Relaxed crystal structures

CuAl3P2Se2 (Pmc21), relaxed in HSE06:
{"group": "Pmc2_1", "cell": {"a": 3.885, "b": 13.615, "c": 6.416}, "sites": [["Cu", "2a", 0, 0.0876, 0.498], ["Al", "2b", 0.5, 0.1742, -0.0128], ["Al", "2b", 0.5, 0.3383, 0.4799], ["Al", "2a", 0, 0.4173, -0.02], ["Se", "2a", 0, 0.0839, 0.8735], ["Se", "2b", 0.5, 0.172, 0.3604], ["P", "2b", 0.5, 0.3359, 0.8531], ["P", "2a", 0, 0.4191, 0.3534]]}

CuGa3P2S2 (Pmc21), relaxed in HSE06:
{"group": "Pmc2_1", "cell": {"a": 3.802, "b": 13.202, "c": 6.284}, "sites": [["Cu", "2a", 0, 0.0858, 0.498], ["Ga", "2b", 0.5, 0.1657, -0.0098], ["Ga", "2b", 0.5, 0.3291, 0.4691], ["Ga", "2a", 0, 0.4164, -0.0303], ["S", "2a", 0, 0.0818, 0.8688], ["S", "2b", 0.5, 0.1639, 0.3568], ["P", "2b", 0.5, 0.3302, 0.8456], ["P", "2a", 0, 0.4152, 0.3448]]}

Cu2Ga2Si3P4S4 (P-4), relaxed in HSE06:
{"group": "P-4", "cell": {"a": 5.206, "c": 10.562}, "sites": [["Cu", "1a", 0, 0, 0], ["Cu", "1d", 0.5, 0.5, 0.5], ["Si", "1c", 0.5, 0.5, 0], ["Ga", "2g", 0, 0.5, 0.2508], ["Si", "2g", 0, 0.5, 0.749], ["P", "4h", 0.2571, 0.2403, 0.1217], ["S", "4h", 0.2535, 0.78, 0.3744]]}

Cu2Al2Si3P4Se4 (P-4), relaxed in HSE06:
{"group": "P-4", "cell": {"a": 5.314, "c": 10.866}, "sites": [["Cu", "1a", 0, 0, 0], ["Cu", "1d", 0.5, 0.5, 0.5], ["Si", "1c", 0.5, 0.5, 0], ["Al", "2g", 0, 0.5, 0.243], ["Si", "2g", 0, 0.5, 0.7622], ["P", "4h", 0.2575, 0.2437, 0.1164], ["Se", "4h", 0.2444, 0.7821, 0.3718]]}

Cu2Al2Si3P4Se4 (P-4), relaxed in HSEsol:
{"group": "P-4", "cell": {"a": 5.279, "c": 10.709}, "sites": [["Cu", "1a", 0, 0, 0], ["Cu", "1d", 0.5, 0.5, 0.5], ["Si", "1c", 0.5, 0.5, 0], ["Al", "2g", 0, 0.5, 0.2455], ["Si", "2g", 0, 0.5, 0.7601], ["P", "4h", 0.2564, 0.2431, 0.1172], ["Se", "4h", 0.2436, 0.7836, 0.3757]]}

Cu2Ga2Si3P4Se4 (P-4), relaxed in HSE06:
{"group": "P-4", "cell": {"a": 5.313, "c": 10.888}, "sites": [["Cu", "1a", 0, 0, 0], ["Cu", "1d", 0.5, 0.5, 0.5], ["Si", "1c", 0.5, 0.5, 0], ["Ga", "2g", 0, 0.5, 0.2402], ["Si", "2g", 0, 0.5, 0.7605], ["P", "4h", 0.2585, 0.2415, 0.1159], ["Se", "4h", 0.2445, 0.7824, 0.3726]]}

Cu3Al3Si5P8Se4 (I-4), relaxed in HSE06:
{"group": "I-4", "cell": {"a": 5.321, "c": 32.164}, "sites": [["Cu", "2a", 0, 0, 0], ["Cu", "4e", 0, 0, 0.6697], ["Al", "4f", 0, 0.5, 0.0869], ["Al", "2d", 0, 0.5, 0.75], ["Si", "4f", 0, 0.5, 0.9116], ["Si", "4e", 0, 0, 0.1683], ["Si", "2c", 0, 0.5, 0.25], ["P", "8g", 0.258, 0.7569, 0.1296], ["P", "8g", 0.237, 0.2546, 0.2082], ["Se", "8g", 0.2813, 0.2554, 0.0433]]}

Cu3Ga3Si5P8S4 (I-4), relaxed in HSE06:
{"group": "I-4", "cell": {"a": 5.25, "c": 31.543}, "sites": [["Cu", "2a", 0, 0, 0], ["Cu", "4e", 0, 0, 0.6672], ["Ga", "4f", 0, 0.5, 0.083], ["Ga", "2d", 0, 0.5, 0.75], ["Si", "4f", 0, 0.5, 0.9174], ["Si", "4e", 0, 0, 0.1656], ["Si", "2c", 0, 0.5, 0.25], ["P", "8g", 0.2616, 0.7567, 0.1259], ["P", "8g", 0.2384, 0.2555, 0.2068], ["S", "8g", 0.2789, 0.2454, 0.0418]]}

Cu4Ga4Si7P12S4 (P-4), relaxed in HSE06:
{"group": "P-4", "cell": {"a": 5.269, "c": 20.991}, "sites": [["Cu", "1a", 0, 0, 0], ["Cu", "2f", 0.5, 0.5, 0.2504], ["Cu", "1b", 0, 0, 0.5], ["Ga", "2g", 0, 0.5, 0.1244], ["Ga", "2g", 0, 0.5, 0.6253], ["Si", "2g", 0, 0.5, 0.8762], ["Si", "2e", 0, 0, 0.2481], ["Si", "2g", 0, 0.5, 0.3743], ["Si", "1d", 0.5, 0.5, 0.5], ["P", "4h", 0.2614, 0.7569, 0.1886], ["P", "4h", 0.2388, 0.2554, 0.3098], ["P", "4h", 0.2427, 0.7389, 0.4392], ["S", "4h", 0.2789, 0.245, 0.0626]]}

Cu3Ga3Si5P8S4 (C2), relaxed in HSE06:
{"group": "C2", "cell": {"a": 7.429, "b": 10.527, "c": 11.72, "beta": 108.41}, "sites": [["Cu", "2a", 0, 0.5, 0], ["Cu", "4c", 0.1646, 0.0136, 0.3313], ["Ga", "4c", 0.3272, 0.2561, 0.1645], ["Ga", "2b", 0, 0.2643, 0.5], ["Si", "4c", 0.6659, 0.0115, 0.3324], ["Si", "4c", 0.8445, 0.2569, 0.1657], ["Si", "2b", 0, 0.762, 0.5], ["P", "4c", 0.7417, 0.1332, 0.4994], ["P", "4c", 0.5945, 0.1289, 0.1643], ["P", "4c", 0.9168, 0.8902, 0.336], ["P", "4c", 0.4118, 0.8916, 0.3239], ["S", "4c", 0.0652, 0.1317, 0.1556], ["S", "4c", 0.2448, 0.8761, 0.0104]]}

Cu3Ga3Si5P8S4 (P1), relaxed in HSE06:
{"group": "P1", "cell": {"a": 7.418, "b": 6.45, "c": 9.823, "alpha": 90.43, "beta": 67.88, "gamma": 90.06}, "sites": [["Cu", "1a", 0.5, 0, 0], ["Cu", "1a", 0.8261, 0.3087, 0.3326], ["Cu", "1a", 0.1515, 0.6537, 0.6803], ["Ga", "1a", 0.071, 0.8161, 0.3409], ["Ga", "1a", 0.4092, 0.1619, 0.6725], ["Ga", "1a", 0.7467, 0.4854, -0.0015], ["Si", "1a", 0.3239, 0.3199, 0.3377], ["Si", "1a", 0.6581, 0.658, 0.67], ["Si", "1a", 0.5747, 0.8199, 0.3433], ["Si", "1a", 0.9002, 0.1626, 0.6734], ["Si", "1a", 0.2501, 0.4805, -0.0034], ["P", "1a", 0.1893, 0.3274, 0.586], ["P", "1a", 0.3782, -0.0073, 0.2501], ["P", "1a", 0.6128, 0.4851, 0.2605], ["P", "1a", 0.1197, 0.4696, 0.2461], ["P", "1a", 0.5298, 0.6679, 0.9158], ["P", "1a", 0.7101, 0.3319, 0.5809], ["P", "1a", 0.9427, 0.8261, 0.6013], ["P", "1a", 0.4449, 0.8122, 0.5912], ["S", "1a", 0.8538, 0.9662, 0.2484], ["S", "1a", 0.0453, 0.6551, 0.9359], ["S", "1a", 0.2723, 0.1651, 0.927], ["S", "1a", 0.8087, 0.1509, 0.9077]]}

Cu3Ga3Si5P8S4 (I-4), relaxed in HSE06:
{"group": "I-4", "cell": {"a": 5.306, "c": 30.812}, "sites": [["Ga", "2a", 0, 0, 0], ["Ga", "4e", 0, 0, 0.6663], ["Cu", "4f", 0, 0.5, 0.0808], ["Cu", "2d", 0, 0.5, 0.75], ["Si", "4f", 0, 0.5, 0.9191], ["Si", "4e", 0, 0, 0.1641], ["Si", "2c", 0, 0.5, 0.25], ["P", "8g", 0.2474, 0.7559, 0.1213], ["P", "8g", 0.2368, 0.2405, 0.209], ["S", "8g", 0.2786, 0.2415, 0.0395]]}
